Relaxed structures from a DFT study of Ti on an inner site of S in free-standing monolayer TiS3

They can include metastable forms and reference structures, such as a clean host or a free molecule. Learned potentials proposed many of the starting structures, and made any amorphous part.

A slab (S143Ti49, charge +2, net moment 2 μB), relaxed in r2SCAN+rVV10:
192
Lattice="20.407 0 0 0 20.027 0 0 0 22" pbc="T T F"
S 3.547 1.47 7.999
S 3.549 3.518 7.999
S 6.901 1.476 8.09
S 10.257 1.476 8.129
S 13.634 1.476 8.148
S 16.998 1.474 8.146
S 20.375 1.47 8.117
S 6.901 3.513 8.091
S 10.257 3.511 8.129
S 13.635 3.511 8.147
S 16.999 3.513 8.146
S 20.375 3.518 8.116
S 6.768 6.496 8.122
S 10.197 6.49 8.124
S 13.611 6.486 8.136
S 3.416 8.511 8.107
S 6.813 8.528 8.139
S 10.209 8.523 8.135
S 13.606 8.519 8.142
S 20.372 8.52 8.106
S 3.397 11.492 8.144
S 6.795 11.492 8.141
S 10.198 11.492 8.138
S 13.601 11.491 8.14
S 17.001 11.491 8.143
S 20.402 11.491 8.147
S 3.397 13.523 8.145
S 6.795 13.524 8.142
S 10.198 13.524 8.138
S 13.601 13.524 8.14
S 17.002 13.523 8.142
S 20.403 13.522 8.146
S 3.416 16.503 8.106
S 6.812 16.487 8.138
S 10.209 16.492 8.135
S 13.605 16.496 8.142
S 20.372 16.494 8.107
S 6.769 18.519 8.122
S 10.197 18.525 8.124
S 13.612 18.528 8.135
S 0.035 6.491 8.248
S 3.325 6.483 8.227
S 17.03 6.487 8.154
S 16.991 8.52 8.152
S 16.991 16.494 8.151
S 0.037 18.522 8.244
S 3.327 18.531 8.225
S 17.03 18.527 8.153
Ti 1.799 2.496 9.373
Ti 5.21 2.494 9.539
Ti 8.564 2.494 9.623
Ti 11.927 2.494 9.639
Ti 18.646 2.494 9.603
Ti 5.11 7.513 9.634
Ti 8.509 7.504 9.625
Ti 11.903 7.503 9.631
Ti 15.296 7.501 9.644
Ti 1.698 12.507 9.637
Ti 5.103 12.507 9.643
Ti 8.502 12.508 9.636
Ti 11.899 12.508 9.635
Ti 15.296 12.507 9.639
Ti 18.694 12.507 9.642
Ti 5.11 17.502 9.634
Ti 8.509 17.511 9.625
Ti 11.904 17.512 9.631
Ti 15.296 17.513 9.644
Ti 15.292 2.494 9.658
Ti 18.689 7.526 9.655
Ti 1.691 7.642 9.67
Ti 1.692 17.372 9.668
Ti 18.69 17.489 9.654
S 15.309 -0.001 10.541
S 5.113 4.998 10.501
S 8.516 4.999 10.512
S 11.911 4.997 10.526
S 15.309 4.989 10.541
S 1.698 10.032 10.54
S 5.092 9.998 10.54
S 8.499 10.002 10.531
S 11.901 10.003 10.532
S 15.301 10.002 10.538
S 18.7 10.012 10.543
S 1.699 14.983 10.539
S 5.093 15.018 10.54
S 8.499 15.014 10.532
S 11.901 15.013 10.532
S 15.301 15.013 10.538
S 18.701 15.004 10.543
S 5.113 20.017 10.5
S 8.515 20.016 10.511
S 11.911 20.019 10.526
S 18.724 0.04 10.574
S 18.724 4.948 10.576
S 1.597 0.384 10.698
S 1.598 4.607 10.697
S 3.582 2.494 11.425
S 6.834 2.494 11.377
S 10.231 2.494 11.41
S 13.629 2.494 11.429
S 17.068 2.494 11.433
S 0 7.538 11.423
S 3.377 7.467 11.4
S 6.802 7.494 11.401
S 10.201 7.499 11.402
S 13.601 7.499 11.41
S 17.003 7.494 11.421
S 3.399 12.508 11.415
S 6.799 12.508 11.41
S 10.199 12.508 11.407
S 13.599 12.508 11.41
S 16.999 12.508 11.415
S 20.4 12.508 11.416
S 0 17.478 11.421
S 3.377 17.549 11.399
S 6.801 17.521 11.4
S 10.202 17.516 11.401
S 13.601 17.516 11.41
S 17.004 17.521 11.42
Ti 1.345 2.496 12.068
Ti 3.477 0.032 12.29
Ti 3.476 4.959 12.292
Ti 6.842 4.996 12.284
Ti 10.217 4.998 12.298
Ti 13.593 4.998 12.311
Ti 16.97 5.014 12.327
Ti 3.401 10.012 12.317
Ti 6.805 10.005 12.305
Ti 10.202 10.006 12.303
Ti 13.597 10.006 12.308
Ti 16.992 10.012 12.312
Ti 20.397 10.025 12.324
Ti 3.402 15.004 12.317
Ti 6.805 15.01 12.305
Ti 10.202 15.01 12.304
Ti 13.597 15.009 12.308
Ti 16.993 15.004 12.312
Ti 20.397 14.99 12.323
Ti 6.842 20.02 12.283
Ti 10.217 20.017 12.297
Ti 13.594 20.017 12.31
Ti 16.971 20.003 12.326
Ti 20.327 5.176 12.383
Ti 20.327 19.841 12.379
S 1.785 6.002 13.741
S 1.784 19.018 13.742
S 5.117 1.003 13.809
S 8.506 1.009 13.793
S 11.904 1.003 13.81
S 15.309 0.998 13.821
S 18.711 1.008 13.765
S 5.117 3.986 13.811
S 8.506 3.979 13.793
S 11.904 3.985 13.81
S 15.307 3.99 13.821
S 18.704 3.98 13.768
S 5.149 6.017 13.782
S 8.517 6.013 13.788
S 11.893 6.018 13.798
S 15.26 6.023 13.811
S 1.692 8.99 13.808
S 5.095 8.987 13.804
S 8.498 8.987 13.802
S 11.899 8.99 13.805
S 15.303 8.992 13.81
S 18.703 8.988 13.793
S 1.702 11.027 13.815
S 5.103 11.019 13.806
S 8.5 11.02 13.802
S 11.897 11.022 13.802
S 15.294 11.024 13.807
S 18.695 11.02 13.827
S 1.702 13.992 13.818
S 5.103 13.996 13.806
S 8.5 13.996 13.802
S 11.897 13.993 13.803
S 15.294 13.991 13.807
S 18.695 13.993 13.823
S 1.693 16.028 13.804
S 5.095 16.028 13.805
S 8.498 16.028 13.802
S 11.899 16.026 13.806
S 15.304 16.023 13.81
S 18.705 16.025 13.796
S 5.148 18.999 13.78
S 8.516 19.002 13.787
S 11.892 18.997 13.797
S 15.26 18.992 13.809
S 18.619 6.021 13.925
S 18.618 18.994 13.922
S 1.648 1.057 13.999
S 1.643 3.938 14.001

A slab (S143Ti49, charge +2), relaxed in r2SCAN+rVV10:
192
Lattice="20.407 0 0 0 20.027 0 0 0 22" pbc="T T F"
S 3.541 1.471 8.019
S 3.541 3.518 8.02
S 6.918 1.474 8.092
S 10.274 1.477 8.144
S 20.382 1.471 8.131
S 6.917 3.512 8.092
S 10.273 3.511 8.144
S 20.38 3.515 8.133
S 6.763 6.495 8.142
S 10.193 6.489 8.141
S 3.413 8.513 8.126
S 20.373 8.522 8.125
S 3.413 16.502 8.125
S 20.373 16.493 8.124
S 6.762 18.519 8.141
S 10.192 18.525 8.14
S 13.655 1.477 8.168
S 17.03 1.476 8.186
S 13.654 3.511 8.169
S 17.028 3.512 8.187
S 3.322 6.485 8.245
S 13.608 6.487 8.151
S 17.025 6.494 8.164
S 6.811 8.527 8.155
S 10.209 8.522 8.151
S 13.603 8.52 8.158
S 16.988 8.527 8.167
S 3.393 11.492 8.163
S 6.79 11.491 8.159
S 10.194 11.491 8.154
S 13.598 11.491 8.155
S 17 11.492 8.16
S 20.399 11.492 8.166
S 3.393 13.523 8.164
S 6.79 13.523 8.159
S 10.194 13.523 8.154
S 13.598 13.523 8.155
S 17 13.523 8.159
S 20.399 13.523 8.165
S 6.812 16.487 8.154
S 10.209 16.493 8.151
S 13.603 16.495 8.157
S 16.988 16.488 8.167
S 3.322 18.53 8.246
S 13.607 18.528 8.15
S 17.024 18.52 8.162
S 0.032 6.493 8.264
S 0.032 18.521 8.261
Ti 1.788 2.493 9.408
Ti 5.226 2.493 9.534
Ti 8.577 2.494 9.634
Ti 8.508 7.503 9.641
Ti 11.902 7.503 9.648
Ti 8.508 17.512 9.641
Ti 11.902 17.512 9.647
Ti 11.944 2.494 9.656
Ti 15.316 2.493 9.681
Ti 18.692 2.491 9.661
Ti 5.107 7.516 9.653
Ti 15.293 7.505 9.659
Ti 18.684 7.533 9.669
Ti 1.69 7.642 9.69
Ti 1.694 12.507 9.658
Ti 5.098 12.507 9.661
Ti 8.498 12.507 9.652
Ti 11.896 12.507 9.651
Ti 15.293 12.507 9.655
Ti 18.692 12.508 9.661
Ti 1.689 17.373 9.689
Ti 5.106 17.498 9.652
Ti 15.293 17.51 9.658
Ti 18.684 17.483 9.667
S 5.111 5.002 10.52
S 8.519 4.999 10.526
S 11.92 4.997 10.543
S 8.496 10.001 10.549
S 11.898 10.002 10.549
S 8.496 15.013 10.549
S 11.898 15.012 10.549
S 5.112 20.011 10.52
S 8.52 20.015 10.526
S 11.919 20.017 10.542
S 18.716 0.028 10.575
S 15.318 4.994 10.56
S 18.717 4.959 10.578
S 1.693 10.031 10.561
S 5.089 9.999 10.559
S 15.298 10.005 10.555
S 18.7 10.013 10.563
S 1.693 14.984 10.561
S 5.089 15.015 10.558
S 15.298 15.01 10.554
S 18.699 15.002 10.562
S 15.317 20.02 10.559
S 1.62 0.378 10.715
S 1.616 4.607 10.718
S 6.847 2.494 11.386
S 10.238 2.494 11.424
S 13.635 2.494 11.448
S 3.373 7.471 11.421
S 6.8 7.493 11.417
S 10.2 7.498 11.418
S 13.6 7.5 11.427
S 16.999 7.501 11.436
S 20.399 7.532 11.441
S 3.395 12.507 11.434
S 6.797 12.507 11.427
S 10.196 12.507 11.424
S 13.595 12.507 11.426
S 16.995 12.508 11.431
S 20.398 12.508 11.436
S 3.373 17.542 11.42
S 6.8 17.521 11.416
S 10.2 17.516 11.418
S 13.6 17.514 11.427
S 16.999 17.513 11.435
S 20.399 17.485 11.439
S 3.677 2.494 11.451
S 17.072 2.493 11.465
Ti 1.505 2.491 12.07
Ti 3.479 0.002 12.322
Ti 3.481 4.982 12.322
Ti 6.846 4.997 12.301
Ti 10.221 4.996 12.312
Ti 13.597 4.999 12.329
Ti 16.966 5.023 12.347
Ti 20.283 5.149 12.342
Ti 3.398 10.012 12.338
Ti 6.802 10.006 12.322
Ti 10.199 10.005 12.32
Ti 13.593 10.008 12.325
Ti 16.989 10.014 12.33
Ti 20.394 10.026 12.347
Ti 3.397 15.003 12.338
Ti 6.802 15.008 12.322
Ti 10.199 15.009 12.32
Ti 13.593 15.007 12.324
Ti 16.989 15.001 12.329
Ti 20.394 14.991 12.346
Ti 20.285 19.871 12.34
Ti 6.845 20.017 12.301
Ti 10.221 20.018 12.312
Ti 13.597 20.015 12.329
Ti 16.967 19.991 12.347
S 1.75 5.988 13.747
S 1.748 19.023 13.746
S 5.117 0.987 13.837
S 8.508 1.008 13.809
S 11.908 1.003 13.827
S 15.315 0.994 13.84
S 18.721 0.988 13.783
S 5.118 3.999 13.838
S 8.508 3.979 13.809
S 11.907 3.984 13.827
S 15.313 3.993 13.841
S 18.721 4.004 13.788
S 5.163 6.031 13.808
S 8.526 6.012 13.802
S 11.897 6.018 13.814
S 15.264 6.027 13.835
S 1.691 8.985 13.825
S 5.094 8.99 13.825
S 8.495 8.987 13.819
S 11.896 8.99 13.822
S 15.299 8.994 13.826
S 18.699 8.996 13.823
S 1.699 11.023 13.839
S 5.101 11.022 13.824
S 8.498 11.019 13.819
S 11.894 11.022 13.82
S 15.29 11.026 13.826
S 18.69 11.029 13.839
S 1.698 13.991 13.837
S 5.1 13.993 13.824
S 8.498 13.995 13.819
S 11.894 13.992 13.819
S 15.291 13.989 13.825
S 18.69 13.989 13.84
S 1.691 16.03 13.827
S 5.094 16.025 13.824
S 8.495 16.027 13.819
S 11.895 16.025 13.822
S 15.299 16.021 13.826
S 18.698 16.021 13.82
S 5.163 18.983 13.808
S 8.526 19.002 13.802
S 11.897 18.996 13.813
S 15.264 18.987 13.835
S 18.627 6.046 13.915
S 18.629 18.972 13.916
S 1.654 1.073 13.981
S 1.653 3.912 13.981

A slab (S143Ti49, charge +2, net moment 4 μB), relaxed in r2SCAN+rVV10:
192
Lattice="20.407 0 0 0 20.027 0 0 0 22" pbc="T T F"
S 16.868 1.471 7.962
S 16.86 3.521 7.966
S 0.013 1.472 8.097
S 3.386 1.477 8.131
S 6.762 1.479 8.12
S 10.151 1.479 8.098
S 13.517 1.479 8.061
S 0.009 3.517 8.093
S 3.383 3.513 8.131
S 6.759 3.512 8.122
S 10.147 3.512 8.098
S 13.513 3.514 8.064
S 3.375 6.49 8.14
S 6.793 6.488 8.117
S 10.209 6.491 8.106
S 13.638 6.498 8.107
S 0.031 8.52 8.096
S 3.413 8.522 8.137
S 6.797 8.521 8.125
S 10.195 8.524 8.116
S 13.593 8.53 8.123
S 16.99 8.512 8.094
S 0.006 11.493 8.136
S 3.405 11.493 8.13
S 6.806 11.491 8.124
S 10.21 11.49 8.121
S 13.614 11.489 8.128
S 17.012 11.492 8.133
S 0.004 13.524 8.135
S 3.404 13.525 8.13
S 6.806 13.523 8.123
S 10.209 13.522 8.121
S 13.613 13.521 8.126
S 17.01 13.523 8.134
S 0.041 16.498 8.099
S 3.416 16.496 8.138
S 6.801 16.494 8.122
S 10.198 16.49 8.111
S 13.596 16.479 8.118
S 16.998 16.504 8.086
S 3.374 18.529 8.143
S 6.794 18.527 8.114
S 10.209 18.523 8.101
S 13.637 18.51 8.096
S 17.079 6.483 8.222
S 20.371 6.491 8.243
S 17.081 18.532 8.221
S 20.37 18.526 8.245
Ti 18.58 2.496 9.351
Ti 15.196 2.494 9.528
Ti 1.747 2.494 9.602
Ti 5.108 2.495 9.638
Ti 8.48 2.495 9.61
Ti 11.847 2.495 9.594
Ti 1.72 7.53 9.643
Ti 5.111 7.502 9.628
Ti 8.501 7.503 9.612
Ti 11.894 7.504 9.607
Ti 15.291 7.516 9.622
Ti 1.714 12.509 9.631
Ti 5.112 12.508 9.625
Ti 8.508 12.507 9.619
Ti 11.905 12.506 9.62
Ti 15.304 12.507 9.63
Ti 18.71 12.508 9.627
Ti 1.721 17.49 9.648
Ti 5.114 17.514 9.626
Ti 8.504 17.511 9.609
Ti 11.895 17.508 9.601
Ti 15.291 17.495 9.613
Ti 18.712 7.646 9.658
Ti 18.716 17.367 9.658
S 5.099 -0.002 10.518
S 5.09 4.99 10.522
S 8.491 4.998 10.502
S 11.89 5.001 10.488
S 15.29 5.001 10.483
S 1.706 10.014 10.531
S 5.105 10.003 10.524
S 8.505 10.003 10.516
S 11.908 10.003 10.516
S 15.314 9.999 10.528
S 18.709 10.034 10.53
S 1.707 15.004 10.532
S 5.107 15.012 10.523
S 8.507 15.011 10.514
S 11.909 15.012 10.514
S 15.316 15.017 10.525
S 18.711 14.983 10.529
S 8.496 20.018 10.498
S 11.892 20.014 10.482
S 15.279 20.013 10.464
S 1.683 0.039 10.572
S 1.68 4.949 10.565
S 18.817 0.392 10.711
S 18.802 4.616 10.703
S 3.339 2.495 11.421
S 6.777 2.494 11.405
S 10.17 2.495 11.383
S 13.56 2.494 11.36
S 16.824 2.494 11.42
S 0.003 7.539 11.416
S 3.403 7.494 11.408
S 6.805 7.498 11.394
S 10.203 7.499 11.384
S 13.6 7.496 11.387
S 17.026 7.466 11.392
S 0.008 12.509 11.406
S 3.41 12.508 11.402
S 6.81 12.507 11.394
S 10.208 12.507 11.392
S 13.607 12.508 11.396
S 17.008 12.509 11.404
S 0.005 17.484 11.421
S 3.41 17.52 11.409
S 6.811 17.515 11.391
S 10.207 17.515 11.379
S 13.603 17.52 11.38
S 17.03 17.551 11.384
Ti 19.074 2.506 12.06
Ti 16.882 0.036 12.239
Ti 13.548 0.001 12.261
Ti 3.443 5.011 12.314
Ti 6.813 4.994 12.29
Ti 10.183 4.996 12.274
Ti 13.547 4.999 12.267
Ti 16.895 4.964 12.279
Ti 0.012 10.03 12.312
Ti 3.416 10.013 12.299
Ti 6.811 10.006 12.293
Ti 10.203 10.005 12.288
Ti 13.599 10.007 12.291
Ti 17.003 10.016 12.306
Ti 0.014 14.991 12.313
Ti 3.419 15.002 12.299
Ti 6.814 15.008 12.291
Ti 10.206 15.011 12.286
Ti 13.601 15.011 12.288
Ti 17.005 15.004 12.304
Ti 3.46 19.991 12.31
Ti 6.823 20.016 12.288
Ti 10.189 20.022 12.27
Ti 0.104 5.183 12.369
Ti 0.12 19.837 12.392
S 18.621 5.994 13.718
S 15.217 18.996 13.745
S 18.567 19.05 13.705
S 1.775 1 13.761
S 5.133 0.997 13.799
S 8.521 1.005 13.786
S 11.913 1.011 13.777
S 15.322 0.999 13.802
S 1.692 3.985 13.765
S 5.097 3.987 13.808
S 8.499 3.982 13.788
S 11.888 3.979 13.773
S 15.264 3.986 13.793
S 5.15 6.021 13.794
S 8.509 6.016 13.777
S 11.875 6.014 13.771
S 15.241 6.019 13.774
S 1.704 8.993 13.784
S 5.104 8.992 13.796
S 8.508 8.988 13.79
S 11.908 8.988 13.788
S 15.311 8.988 13.79
S 18.714 8.998 13.797
S 1.715 11.025 13.813
S 5.115 11.024 13.794
S 8.51 11.021 13.788
S 11.904 11.02 13.788
S 15.301 11.02 13.796
S 18.705 11.03 13.806
S 1.711 13.995 13.816
S 5.115 13.99 13.794
S 8.511 13.994 13.786
S 11.904 13.997 13.785
S 15.299 13.996 13.789
S 18.7 13.994 13.808
S 1.713 16.027 13.78
S 5.111 16.023 13.794
S 8.513 16.027 13.788
S 11.913 16.03 13.786
S 15.318 16.028 13.793
S 18.722 16.026 13.795
S 5.148 18.99 13.798
S 8.507 18.998 13.774
S 11.866 19.004 13.761
S 1.796 6.026 13.917
S 1.783 18.987 13.943
S 18.91 1.019 14.038
S 18.727 3.967 14.028

A slab (S143Ti49, net moment 2 μB), relaxed in r2SCAN+rVV10:
192
Lattice="20.407 0 0 0 20.027 0 0 0 22" pbc="T T F"
S 3.532 1.471 8.007
S 3.533 3.518 8.007
S 6.894 1.475 8.099
S 10.26 1.476 8.14
S 20.38 1.471 8.11
S 6.894 3.513 8.099
S 10.26 3.511 8.139
S 20.38 3.515 8.107
S 6.765 6.493 8.135
S 10.195 6.488 8.137
S 13.611 6.484 8.149
S 3.414 8.508 8.12
S 10.209 8.522 8.148
S 20.372 8.515 8.12
S 3.414 16.508 8.121
S 20.373 16.499 8.124
S 6.766 18.522 8.137
S 10.196 18.528 8.139
S 13.648 1.476 8.162
S 17.027 1.475 8.175
S 13.648 3.511 8.162
S 17.026 3.513 8.174
S 3.323 6.478 8.239
S 17.028 6.484 8.166
S 6.81 8.527 8.152
S 13.607 8.519 8.157
S 16.993 8.519 8.17
S 3.397 11.492 8.158
S 6.794 11.491 8.156
S 10.198 11.491 8.154
S 13.601 11.491 8.157
S 17.002 11.491 8.16
S 20.401 11.491 8.162
S 3.397 13.525 8.16
S 6.794 13.525 8.157
S 10.198 13.525 8.154
S 13.601 13.526 8.157
S 17.002 13.525 8.16
S 20.402 13.524 8.161
S 6.812 16.489 8.154
S 10.21 16.493 8.151
S 13.608 16.497 8.159
S 16.994 16.497 8.172
S 3.325 18.538 8.241
S 13.612 18.532 8.152
S 17.029 18.531 8.168
S 0.032 6.485 8.258
S 0.033 18.529 8.257
Ti 1.78 2.494 9.409
Ti 5.194 2.494 9.553
Ti 8.558 2.494 9.635
Ti 8.505 7.5 9.642
Ti 11.904 7.5 9.649
Ti 8.506 17.515 9.644
Ti 11.934 2.494 9.653
Ti 15.317 2.494 9.677
Ti 18.696 2.494 9.651
Ti 5.102 7.508 9.652
Ti 15.3 7.498 9.662
Ti 18.693 7.517 9.676
Ti 1.687 7.631 9.688
Ti 1.697 12.508 9.656
Ti 5.1 12.508 9.661
Ti 8.5 12.508 9.655
Ti 11.899 12.508 9.656
Ti 15.298 12.508 9.66
Ti 18.697 12.508 9.663
Ti 1.688 17.385 9.69
Ti 5.104 17.507 9.654
Ti 11.905 17.515 9.651
Ti 15.302 17.518 9.665
Ti 18.694 17.499 9.678
S 5.113 4.997 10.517
S 8.517 5 10.525
S 11.913 4.998 10.539
S 8.498 10.003 10.546
S 11.901 10.004 10.547
S 8.498 15.012 10.548
S 11.902 15.012 10.549
S 5.115 20.018 10.518
S 8.518 20.015 10.526
S 11.914 20.017 10.541
S 18.724 0.03 10.594
S 15.311 4.992 10.558
S 18.723 4.958 10.594
S 1.697 10.031 10.552
S 5.091 10 10.553
S 15.302 10.004 10.554
S 18.702 10.013 10.559
S 1.698 14.985 10.554
S 5.092 15.016 10.555
S 15.302 15.012 10.556
S 18.702 15.003 10.56
S 15.313 20.024 10.56
S 1.616 0.359 10.702
S 1.614 4.629 10.702
S 3.585 2.494 11.435
S 6.835 2.494 11.386
S 10.232 2.494 11.417
S 13.631 2.494 11.439
S 0.002 7.534 11.438
S 3.376 7.472 11.415
S 6.8 7.496 11.413
S 10.2 7.501 11.413
S 13.6 7.502 11.424
S 17.002 7.499 11.437
S 3.398 12.508 11.429
S 6.798 12.508 11.425
S 10.198 12.508 11.423
S 13.598 12.508 11.426
S 17 12.508 11.431
S 20.402 12.508 11.431
S 0.002 17.482 11.439
S 3.377 17.543 11.416
S 6.8 17.519 11.415
S 10.201 17.514 11.416
S 13.601 17.514 11.426
S 17.004 17.517 11.439
S 17.068 2.495 11.454
Ti 1.354 2.495 12.064
Ti 3.459 0.026 12.311
Ti 3.456 4.963 12.311
Ti 6.829 4.992 12.292
Ti 10.213 4.993 12.304
Ti 13.598 4.995 12.32
Ti 16.981 5.015 12.342
Ti 3.398 10.007 12.328
Ti 6.801 10.002 12.314
Ti 10.2 10.003 12.314
Ti 13.598 10.004 12.319
Ti 16.996 10.009 12.324
Ti 20.4 10.019 12.334
Ti 3.398 15.008 12.33
Ti 6.802 15.013 12.316
Ti 10.201 15.012 12.316
Ti 13.599 15.011 12.321
Ti 16.997 15.007 12.326
Ti 20.4 14.997 12.336
Ti 6.831 20.023 12.293
Ti 10.214 20.022 12.305
Ti 13.599 20.022 12.322
Ti 16.984 20.003 12.343
Ti 20.331 5.148 12.397
Ti 20.333 19.869 12.395
S 5.107 1.004 13.825
S 8.501 1.012 13.806
S 11.904 1.007 13.823
S 15.312 1 13.839
S 18.711 1.012 13.781
S 5.105 3.985 13.826
S 8.5 3.976 13.804
S 11.903 3.982 13.822
S 15.309 3.99 13.837
S 18.704 3.981 13.784
S 1.787 6.014 13.767
S 5.158 6.017 13.802
S 8.521 6.01 13.799
S 11.892 6.016 13.808
S 15.256 6.024 13.827
S 1.694 8.982 13.822
S 5.094 8.984 13.818
S 8.496 8.984 13.815
S 11.898 8.986 13.819
S 15.303 8.99 13.825
S 18.705 8.986 13.812
S 1.702 11.026 13.827
S 5.101 11.018 13.82
S 8.499 11.018 13.816
S 11.896 11.021 13.817
S 15.294 11.024 13.822
S 18.697 11.021 13.838
S 1.702 13.989 13.83
S 5.102 13.996 13.821
S 8.499 13.996 13.817
S 11.897 13.994 13.818
S 15.295 13.991 13.823
S 18.697 13.995 13.839
S 1.695 16.034 13.823
S 5.095 16.031 13.821
S 8.497 16.031 13.817
S 11.899 16.029 13.821
S 15.304 16.025 13.827
S 18.706 16.03 13.814
S 1.787 19.002 13.768
S 5.159 18.999 13.802
S 8.522 19.005 13.8
S 11.893 19 13.81
S 15.258 18.993 13.829
S 18.615 6.026 13.947
S 18.618 18.994 13.949
S 1.633 1.062 13.992
S 1.625 3.928 13.993

A slab (S143Ti49, net moment 2 μB), relaxed in r2SCAN+rVV10:
192
Lattice="20.407 0 0 0 20.027 0 0 0 22" pbc="T T F"
S 16.856 1.474 8.002
S 16.864 3.527 7.999
S 0.037 1.475 8.097
S 13.514 1.49 8.121
S 0.035 3.525 8.097
S 13.52 3.528 8.126
S 0.048 8.518 8.106
S 16.988 8.511 8.099
S 17.008 11.494 8.148
S 0.008 13.528 8.147
S 17.006 13.527 8.142
S 0.034 16.502 8.116
S 13.584 16.494 8.148
S 16.989 16.508 8.109
S 10.205 18.537 8.147
S 13.631 18.529 8.135
S 3.394 1.49 8.188
S 6.766 1.487 8.187
S 10.153 1.486 8.165
S 3.389 3.53 8.195
S 6.764 3.522 8.187
S 10.154 3.522 8.164
S 3.375 6.483 8.19
S 6.798 6.485 8.169
S 10.217 6.486 8.158
S 13.648 6.485 8.154
S 17.091 6.483 8.247
S 3.424 8.518 8.18
S 6.805 8.519 8.179
S 10.198 8.52 8.17
S 13.59 8.52 8.158
S 0.005 11.495 8.153
S 3.405 11.493 8.161
S 6.803 11.494 8.162
S 10.204 11.492 8.157
S 13.608 11.489 8.154
S 3.409 13.528 8.158
S 6.805 13.528 8.163
S 10.205 13.526 8.158
S 13.605 13.524 8.151
S 3.415 16.508 8.172
S 6.796 16.507 8.168
S 10.189 16.502 8.156
S 3.374 18.543 8.177
S 6.791 18.542 8.161
S 17.076 18.538 8.232
S 20.374 6.49 8.282
S 20.372 18.531 8.261
Ti 18.617 2.495 9.348
Ti 1.726 2.506 9.648
Ti 15.212 2.504 9.578
Ti 18.708 12.515 9.645
Ti 11.897 17.521 9.647
Ti 15.296 17.506 9.644
Ti 5.101 2.506 9.701
Ti 8.482 2.504 9.677
Ti 11.858 2.506 9.66
Ti 1.709 7.533 9.687
Ti 5.107 7.5 9.681
Ti 8.507 7.5 9.67
Ti 11.91 7.498 9.66
Ti 15.314 7.515 9.654
Ti 18.717 7.668 9.684
Ti 1.705 12.513 9.658
Ti 5.105 12.511 9.665
Ti 8.506 12.51 9.661
Ti 11.907 12.508 9.656
Ti 15.308 12.51 9.652
Ti 18.711 17.381 9.684
Ti 1.709 17.498 9.678
Ti 5.102 17.527 9.673
Ti 8.499 17.524 9.66
S 18.709 10.046 10.539
S 11.904 15.017 10.546
S 15.311 15.017 10.546
S 18.706 14.984 10.542
S 11.891 20.023 10.537
S 15.294 20.019 10.519
S 1.668 0.043 10.61
S 5.092 0.01 10.573
S 8.493 -0.001 10.557
S 5.097 4.997 10.584
S 8.502 5.001 10.568
S 11.906 5.003 10.553
S 15.35 5.001 10.569
S 1.7 10.02 10.566
S 5.105 10.008 10.565
S 8.506 10.006 10.56
S 11.908 10.004 10.553
S 15.319 10.004 10.554
S 1.703 15.006 10.557
S 5.102 15.02 10.558
S 8.502 15.018 10.553
S 18.807 0.336 10.687
S 18.837 4.611 10.725
S 1.646 4.953 10.655
S 10.183 2.5 11.443
S 13.591 2.501 11.411
S 16.847 2.478 11.44
S 3.399 7.504 11.448
S 6.808 7.504 11.442
S 10.214 7.503 11.431
S 13.623 7.498 11.422
S 17.034 7.494 11.399
S -0.002 7.562 11.435
S 0.004 12.516 11.417
S 3.403 12.515 11.43
S 6.806 12.513 11.43
S 10.208 12.512 11.425
S 13.61 12.511 11.419
S 17.005 12.515 11.412
S 3.396 17.528 11.443
S 6.802 17.523 11.434
S 10.205 17.521 11.422
S 13.607 17.522 11.413
S 17.018 17.537 11.402
S 20.403 17.468 11.436
S 3.319 2.505 11.47
S 6.776 2.501 11.463
Ti 19.071 2.442 12.035
Ti 6.807 0.001 12.338
Ti 10.196 -0.001 12.321
Ti 16.947 0.01 12.312
Ti 6.811 5 12.344
Ti 10.212 4.997 12.33
Ti 13.624 5 12.311
Ti 3.395 10.017 12.329
Ti 6.805 10.011 12.33
Ti 10.211 10.008 12.323
Ti 13.62 10.007 12.314
Ti 17.035 10.002 12.347
Ti 3.402 15.011 12.325
Ti 6.805 15.017 12.324
Ti 10.206 15.016 12.317
Ti 13.607 15.012 12.31
Ti 17.013 14.994 12.327
Ti 20.399 14.986 12.338
Ti 3.417 20.014 12.35
Ti 13.579 20.023 12.302
Ti 3.402 5.022 12.356
Ti 17.065 5.021 12.426
Ti 20.381 10.016 12.358
Ti 0.046 19.815 12.426
Ti 20.389 5.231 12.527
S 18.644 6.359 13.719
S 18.604 18.912 13.739
S 1.68 1.031 13.77
S 8.504 1.01 13.84
S 11.911 1.012 13.82
S 15.306 1.005 13.82
S 8.514 3.989 13.848
S 11.944 3.985 13.827
S 5.151 6.028 13.845
S 8.524 6.023 13.827
S 11.904 6.017 13.814
S 15.26 6.04 13.832
S 18.691 8.923 13.815
S 1.692 9.008 13.835
S 5.095 8.998 13.83
S 8.506 8.996 13.83
S 11.913 8.992 13.82
S 15.307 8.991 13.825
S 1.702 11.04 13.829
S 5.107 11.031 13.829
S 8.514 11.029 13.824
S 11.918 11.025 13.818
S 15.317 11.024 13.818
S 18.708 11.096 13.765
S 1.708 14.005 13.85
S 5.108 13.995 13.822
S 8.508 13.999 13.82
S 11.906 13.998 13.814
S 15.3 13.994 13.819
S 18.702 13.953 13.821
S 1.69 16.039 13.8
S 5.096 16.029 13.83
S 8.507 16.033 13.823
S 11.913 16.032 13.814
S 15.313 16.028 13.808
S 18.701 16.029 13.807
S 5.14 18.998 13.834
S 8.511 19.003 13.823
S 11.888 19.004 13.81
S 15.251 18.999 13.811
S 5.087 1.005 13.855
S 18.834 3.782 13.906
S 1.682 4.037 13.872
S 5.086 3.995 13.851
S 15.364 4.012 13.872
S 1.81 6.075 13.947
S 18.769 0.994 14.001
S 1.782 19.019 13.976
